Relaxed crystal structures

Na2Pd2In (Immm), relaxed in r2SCAN+rVV10:
{"group": "Immm", "cell": {"a": 8.733, "b": 5.68, "c": 4.296}, "sites": [["Na", "4f", 0.201, 0.5, 0], ["In", "2a", 0, 0, 0], ["Pd", "4h", 0, 0.2669, 0.5]]}

Li2Pd2In (P-3m1), relaxed in r2SCAN+rVV10:
{"group": "P-3m1", "cell": {"a": 4.545, "c": 5.047}, "sites": [["Li", "2d", "1/3", "2/3", 0.3791], ["Pd", "2d", "1/3", "2/3", 0.8891], ["In", "1a", 0, 0, 0]]}

Li2Pd2In (R-3m), relaxed in r2SCAN+rVV10:
{"group": "R-3m", "cell": {"a": 4.387, "c": 13.89}, "sites": [["Li", "6c", 0, 0, 0.2048], ["Pd", "6c", 0, 0, 0.4002], ["In", "3a", 0, 0, 0]]}

Li2Pt2In (R-3m), relaxed in r2SCAN+rVV10:
{"group": "R-3m", "cell": {"a": 4.34, "c": 14.095}, "sites": [["Li", "6c", 0, 0, 0.203], ["Pt", "6c", 0, 0, 0.4054], ["In", "3a", 0, 0, 0]]}

Na2Pt2In (P-3m1), relaxed in r2SCAN+rVV10:
{"group": "P-3m1", "cell": {"a": 4.599, "c": 5.787}, "sites": [["Na", "2d", "1/3", "2/3", 0.3841], ["Pt", "2d", "1/3", "2/3", 0.9072], ["In", "1a", 0, 0, 0]]}

K2Pt2In (P-3m1), relaxed in r2SCAN+rVV10:
{"group": "P-3m1", "cell": {"a": 4.649, "c": 7.056}, "sites": [["K", "2d", "1/3", "2/3", 0.354], ["Pt", "2d", "1/3", "2/3", 0.9274], ["In", "1a", 0, 0, 0]]}

K2Pt2In (P-3m1), relaxed in r2SCAN+rVV10:
{"group": "P-3m1", "cell": {"a": 4.627, "c": 9.843}, "sites": [["K", "2d", "1/3", "2/3", 0.2746], ["Pt", "2d", "1/3", "2/3", 0.9631], ["In", "1a", 0, 0, 0]]}

Na2Pd2In (P-3m1), relaxed in r2SCAN+rVV10:
{"group": "P-3m1", "cell": {"a": 4.58, "c": 5.931}, "sites": [["Na", "2d", "1/3", "2/3", 0.3713], ["Pd", "2d", "1/3", "2/3", 0.9037], ["In", "1a", 0, 0, 0]]}

Na2PdPtIn (P2/m), relaxed in r2SCAN+rVV10:
{"group": "P2/m", "cell": {"a": 7.915, "b": 4.609, "c": 5.841, "beta": 89.88}, "sites": [["In", "1a", 0, 0, 0], ["In", "1e", 0.5, 0.5, 0], ["Pt", "2m", 0.3334, 0, 0.9101], ["Pd", "2n", 0.8345, 0.5, 0.9021], ["Na", "2m", 0.3338, 0, 0.3861], ["Na", "2n", 0.8302, 0.5, 0.3719]]}

Na4Pd2Pt2InGa (P2/m), relaxed in r2SCAN:
{"group": "P2/m", "cell": {"a": 7.828, "b": 4.445, "c": 6.017, "beta": 90.09}, "sites": [["In", "1a", 0, 0, 0], ["Ga", "1e", 0.5, 0.5, 0], ["Pt", "2m", 0.3412, 0, 0.909], ["Pd", "2n", 0.8215, 0.5, 0.9014], ["Na", "2m", 0.3385, 0, 0.3773], ["Na", "2n", 0.8307, 0.5, 0.3619]]}

Li2PdPtIn (R3m), relaxed in r2SCAN:
{"group": "R3m", "cell": {"a": 4.376, "c": 14.078}, "sites": [["In", "3a", 0, 0, 0], ["Li", "3a", 0, 0, 0.2029], ["Li", "3a", 0, 0, 0.7943], ["Pt", "3a", 0, 0, 0.4028], ["Pd", "3a", 0, 0, 0.5967]]}

Na2PdPtIn (P3m1), relaxed in r2SCAN+rVV10:
{"group": "P3m1", "cell": {"a": 4.59, "c": 5.849}, "sites": [["In", "1a", 0, 0, 0], ["Pt", "1b", "1/3", "2/3", 0.9166], ["Pd", "1c", "2/3", "1/3", 0.1075], ["Na", "1b", "1/3", "2/3", 0.3932], ["Na", "1c", "2/3", "1/3", 0.6381]]}

Na2PdPtIn (Cc), relaxed in r2SCAN+rVV10:
{"group": "Cc", "cell": {"a": 9.832, "b": 5.649, "c": 8.01, "beta": 103.75}, "sites": [["Na", "4a", 0.145, 0.1395, 0.15], ["Na", "4a", 0.8496, 0.8667, 0.8572], ["Pt", "4a", 0.1333, 0.3573, 0.5107], ["Pd", "4a", 0.86, 0.6364, 0.4955], ["In", "4a", -0.0013, 0.6245, 0.2547]]}

Na2PdPtIn (Imm2), relaxed in r2SCAN+rVV10:
{"group": "Imm2", "cell": {"a": 8.689, "b": 4.286, "c": 5.673}, "sites": [["In", "2a", 0, 0, 0], ["Pt", "2b", 0, 0.5, 0.2689], ["Pd", "2b", 0, 0.5, 0.7275], ["Na", "4c", 0.2009, 0, 0.4988]]}

Na2Pd2In (P21/m), no spin, relaxed in r2SCAN+rVV10:
{"group": "P2_1/m", "cell": {"a": 5.382, "b": 9.305, "c": 8.231, "beta": 95.56}, "sites": [["Na", "2a", 0, 0, 0], ["Na", "2e", 0.1517, 0.25, 0.2839], ["Na", "4f", 0.0175, 0.0972, 0.6653], ["Pd", "2e", 0.5162, 0.25, 0.6638], ["Pd", "2e", 0.6601, 0.25, 0.349], ["Pd", "4f", 0.4992, 0.5079, 0.83], ["In", "2d", 0.5, 0, 0.5], ["In", "2e", 0.5407, 0.25, 0.9948]]}

K2Pt2In (C2/c), relaxed in r2SCAN+rVV10:
{"group": "C2/c", "cell": {"a": 10.194, "b": 6.605, "c": 7.926, "beta": 99.91}, "sites": [["K", "8f", 0.1422, 0.1263, 0.1323], ["Pt", "8f", 0.1429, 0.3512, 0.5076], ["In", "4e", 0, 0.5657, 0.25]]}

K2Pt2In (Immm), relaxed in r2SCAN+rVV10:
{"group": "Immm", "cell": {"a": 10.538, "b": 5.707, "c": 4.305}, "sites": [["K", "4f", 0.2083, 0.5, 0], ["In", "2a", 0, 0, 0], ["Pt", "4h", 0, 0.2751, 0.5]]}
